Relaxed structures from a DFT study of the (20-23)[1-210] symmetric tilt grain boundary in hcp Hf

They can include metastable forms and reference structures, such as a clean host or a free molecule. Learned potentials proposed many of the starting structures, and made any amorphous part.

One form of the boundary (Hf52), relaxed in r2SCAN:
{"group": "Cmc2_1", "cell": {"a": 3.198, "b": 26.148, "c": 27.982}, "sites": [["Hf", "4a", 0, 0.0018, 0.626], ["Hf", "4a", 0, 0.0104, 0.8753], ["Hf", "4a", 0, 0.0153, 0.4717], ["Hf", "4a", 0, 0.0319, 0.7305], ["Hf", "4a", 0, 0.1189, 0.1237], ["Hf", "4a", 0, 0.1395, 0.3], ["Hf", "4a", 0, 0.1406, 0.473], ["Hf", "4a", 0, 0.1499, 0.0169], ["Hf", "4a", 0, 0.1533, 0.7442], ["Hf", "4a", 0, 0.1655, 0.5854], ["Hf", "4a", 0, 0.171, 0.8556], ["Hf", "4a", 0, 0.2536, 0.2878], ["Hf", "4a", 0, 0.2678, 0.0135], ["Hf", "4a", 0, 0.2809, 0.1702], ["Hf", "4a", 0, 0.2851, 0.5952], ["Hf", "4a", 0, 0.2926, 0.4396], ["Hf", "4a", 0, 0.2934, 0.8813], ["Hf", "4a", 0, 0.3141, 0.7066], ["Hf", "4a", 0, 0.3999, 0.1596], ["Hf", "4a", 0, 0.4095, 0.893], ["Hf", "4a", 0, 0.41, 0.4338], ["Hf", "4a", 0, 0.4181, 0.313], ["Hf", "4a", 0, 0.4299, 0.0499], ["Hf", "4a", 0, 0.4319, 0.7026], ["Hf", "4a", 0, 0.4491, 0.5456], ["Hf", "4a", 0, 0.4629, 0.7992]]}

One form of the boundary (Hf52), relaxed in r2SCAN:
{"group": "Cmc2_1", "cell": {"a": 3.198, "b": 26.148, "c": 27.982}, "sites": [["Hf", "4a", 0, 0.0018, 0.9743], ["Hf", "4a", 0, 0.0104, 0.725], ["Hf", "4a", 0, 0.0153, 0.1286], ["Hf", "4a", 0, 0.0319, 0.8698], ["Hf", "4a", 0, 0.1189, 0.4766], ["Hf", "4a", 0, 0.1395, 0.3003], ["Hf", "4a", 0, 0.1406, 0.1273], ["Hf", "4a", 0, 0.1499, 0.5834], ["Hf", "4a", 0, 0.1533, 0.8561], ["Hf", "4a", 0, 0.1655, 0.0149], ["Hf", "4a", 0, 0.171, 0.7447], ["Hf", "4a", 0, 0.2535, 0.3125], ["Hf", "4a", 0, 0.2678, 0.5868], ["Hf", "4a", 0, 0.2809, 0.4301], ["Hf", "4a", 0, 0.2851, 0.0051], ["Hf", "4a", 0, 0.2927, 0.1607], ["Hf", "4a", 0, 0.2934, 0.719], ["Hf", "4a", 0, 0.3141, 0.8937], ["Hf", "4a", 0, 0.3999, 0.4407], ["Hf", "4a", 0, 0.4095, 0.7073], ["Hf", "4a", 0, 0.41, 0.1665], ["Hf", "4a", 0, 0.4181, 0.2873], ["Hf", "4a", 0, 0.4299, 0.5504], ["Hf", "4a", 0, 0.4319, 0.8977], ["Hf", "4a", 0, 0.4491, 0.0547], ["Hf", "4a", 0, 0.4629, 0.8012]]}

One form of the boundary (Hf50), relaxed in r2SCAN:
{"group": "Cmc2_1", "cell": {"a": 3.198, "b": 26.148, "c": 26.857}, "sites": [["Hf", "4a", 0, 0.0479, 0.6201], ["Hf", "4a", 0, 0.0677, 0.1161], ["Hf", "4a", 0, 0.0686, 0.4396], ["Hf", "4a", 0, 0.0767, 0.8375], ["Hf", "4a", 0, 0.093, 0.7259], ["Hf", "4a", 0, 0.0955, 0.2705], ["Hf", "4a", 0, 0.0978, 0.9992], ["Hf", "4a", 0, 0.1858, 0.4512], ["Hf", "4a", 0, 0.2081, 0.2789], ["Hf", "4a", 0, 0.2084, 0.7182], ["Hf", "4a", 0, 0.2129, 0.562], ["Hf", "4a", 0, 0.2163, 0.9884], ["Hf", "4a", 0, 0.2326, 0.1437], ["Hf", "4a", 0, 0.2438, 0.8717], ["Hf", "4a", 0, 0.3304, 0.3024], ["Hf", "4a", 0, 0.3379, 0.5743], ["Hf", "4a", 0, 0.3504, 0.4125], ["Hf", "4a", 0, 0.3518, 0.1413], ["Hf", "4a", 0, 0.3579, 0.6877], ["Hf", "4a", 0, 0.3591, 0.8623], ["Hf", "4a", 0, 0.385, 0.031], ["Hf", "4a", 0, 0.4682, 0.4239], ["Hf", "4a", 0, 0.4738, 0.8319], ["Hf", "4a", 0, 0.486, 0.7082], ["Hf", "4a", 0, 0.4995, 0.5315]]}

One form of the boundary (Hf46), relaxed in r2SCAN:
{"group": "Cmc2_1", "cell": {"a": 3.198, "b": 26.148, "c": 24.75}, "sites": [["Hf", "4a", 0, 0.0444, 0.0943], ["Hf", "4a", 0, 0.0474, 0.7915], ["Hf", "4a", 0, 0.0646, 0.28], ["Hf", "4a", 0, 0.073, 0.9586], ["Hf", "4a", 0, 0.0733, 0.6063], ["Hf", "4a", 0, 0.0886, 0.4291], ["Hf", "4a", 0, 0.186, 0.2548], ["Hf", "4a", 0, 0.1891, 0.9518], ["Hf", "4a", 0, 0.205, 0.1341], ["Hf", "4a", 0, 0.2081, 0.4283], ["Hf", "4a", 0, 0.2218, 0.7171], ["Hf", "4a", 0, 0.2363, 0.8376], ["Hf", "4a", 0, 0.2451, 0.5421], ["Hf", "4a", 0, 0.3239, 0.1267], ["Hf", "4a", 0, 0.3526, 0.8466], ["Hf", "4a", 0, 0.3577, 0.0159], ["Hf", "4a", 0, 0.3616, 0.5478], ["Hf", "4a", 0, 0.3717, 0.3588], ["Hf", "4a", 0, 0.3819, 0.2262], ["Hf", "4a", 0, 0.3876, 0.6796], ["Hf", "4a", 0, 0.4802, 0.0094], ["Hf", "4a", 0, 0.4973, 0.191], ["Hf", "4a", 0, 0.4993, 0.3817]]}

The cleaved cell (Hf52, net moment 0.7 μB), relaxed in r2SCAN:
52
Lattice="3.1985 0 0 -1.5992 13.0738 0 0 0 40.9821" pbc="T T F"
Hf 0.801 2.869 7.229
Hf 0.801 6.035 7.266
Hf -0.798 8.617 8.06
Hf -0.798 11.904 8.293
Hf 2.401 1.281 9.236
Hf 2.401 4.394 9.302
Hf 0.801 6.988 10.141
Hf 0.801 10.147 10.267
Hf -0.798 12.593 11.327
Hf 0.801 2.66 11.524
Hf 2.401 5.207 12.308
Hf -0.798 8.344 12.457
Hf 0.801 10.868 13.393
Hf 2.401 0.892 13.681
Hf 0.801 3.399 14.494
Hf 0.801 6.572 14.572
Hf -0.798 9.154 15.493
Hf -0.798 12.262 15.787
Hf 2.401 4.734 16.708
Hf 2.401 1.66 16.805
Hf 0.801 7.361 17.476
Hf 0.801 10.54 17.859
Hf -0.798 12.976 19.089
Hf 0.801 2.886 19.417
Hf 2.401 5.561 19.401
Hf -0.798 8.67 19.782
Hf 0.801 10.992 20.973
Hf 0.801 6.807 21.535
Hf 2.401 1.138 21.71
Hf 2.401 4.18 22.023
Hf -0.798 8.89 23.163
Hf -0.798 11.95 23.31
Hf 0.801 6.16 24.242
Hf 0.801 2.897 24.259
Hf 2.401 0.492 25.343
Hf 0.801 10.443 25.477
Hf -0.798 7.885 26.336
Hf 2.401 4.741 26.436
Hf 0.801 2.24 27.364
Hf -0.798 12.152 27.617
Hf 0.801 9.629 28.505
Hf 0.801 6.508 28.628
Hf 2.401 3.988 29.476
Hf 2.401 0.827 29.674
Hf -0.798 11.442 30.711
Hf -0.798 8.287 30.82
Hf 0.801 5.707 31.67
Hf 0.801 2.588 31.764
Hf 2.401 0.127 32.693
Hf 0.801 9.913 32.908
Hf -0.798 7.346 33.707
Hf 2.401 4.192 33.753

The cleaved cell (Hf52, net moment 1.1 μB), relaxed in r2SCAN:
52
Lattice="3.1985 0 0 -1.5992 13.0738 0 0 0 40.9821" pbc="T T F"
Hf 2.401 1.098 7.226
Hf 2.401 4.272 7.249
Hf 0.801 6.881 8.015
Hf 0.801 10.202 8.244
Hf -0.798 12.62 9.248
Hf 0.801 2.634 9.299
Hf 2.401 5.254 10.09
Hf -0.798 8.424 10.204
Hf 0.801 10.868 11.299
Hf 2.401 0.926 11.565
Hf 0.801 3.435 12.304
Hf 0.801 6.589 12.368
Hf -0.798 9.158 13.318
Hf -0.798 12.28 13.665
Hf 2.401 4.764 14.511
Hf 2.401 1.69 14.657
Hf 0.801 7.356 15.299
Hf 0.801 10.543 15.701
Hf -0.798 12.978 16.933
Hf 2.401 5.556 17.221
Hf 0.801 2.878 17.303
Hf -0.798 8.662 17.61
Hf 0.801 10.982 18.809
Hf 0.801 6.801 19.362
Hf 2.401 1.127 19.557
Hf 2.401 4.176 19.862
Hf -0.798 8.878 21.01
Hf -0.798 11.938 21.153
Hf 0.801 2.885 22.099
Hf 0.801 6.152 22.072
Hf 2.401 0.48 23.185
Hf 0.801 10.446 23.328
Hf -0.798 7.878 24.153
Hf 2.401 4.729 24.266
Hf 0.801 2.214 25.228
Hf -0.798 12.162 25.473
Hf 0.801 9.645 26.334
Hf 0.801 6.507 26.43
Hf 2.401 3.95 27.302
Hf 2.401 0.835 27.585
Hf -0.798 8.306 28.62
Hf -0.798 11.375 28.582
Hf 0.801 5.707 29.356
Hf 0.801 2.629 29.662
Hf 2.401 0.157 30.709
Hf 0.801 10.088 31.05
Hf -0.798 7.315 31.467
Hf 2.401 4.381 31.739
Hf 0.801 1.943 32.687
Hf -0.798 11.936 32.914
Hf 0.801 6.341 33.753
Hf -0.798 9.06 33.756
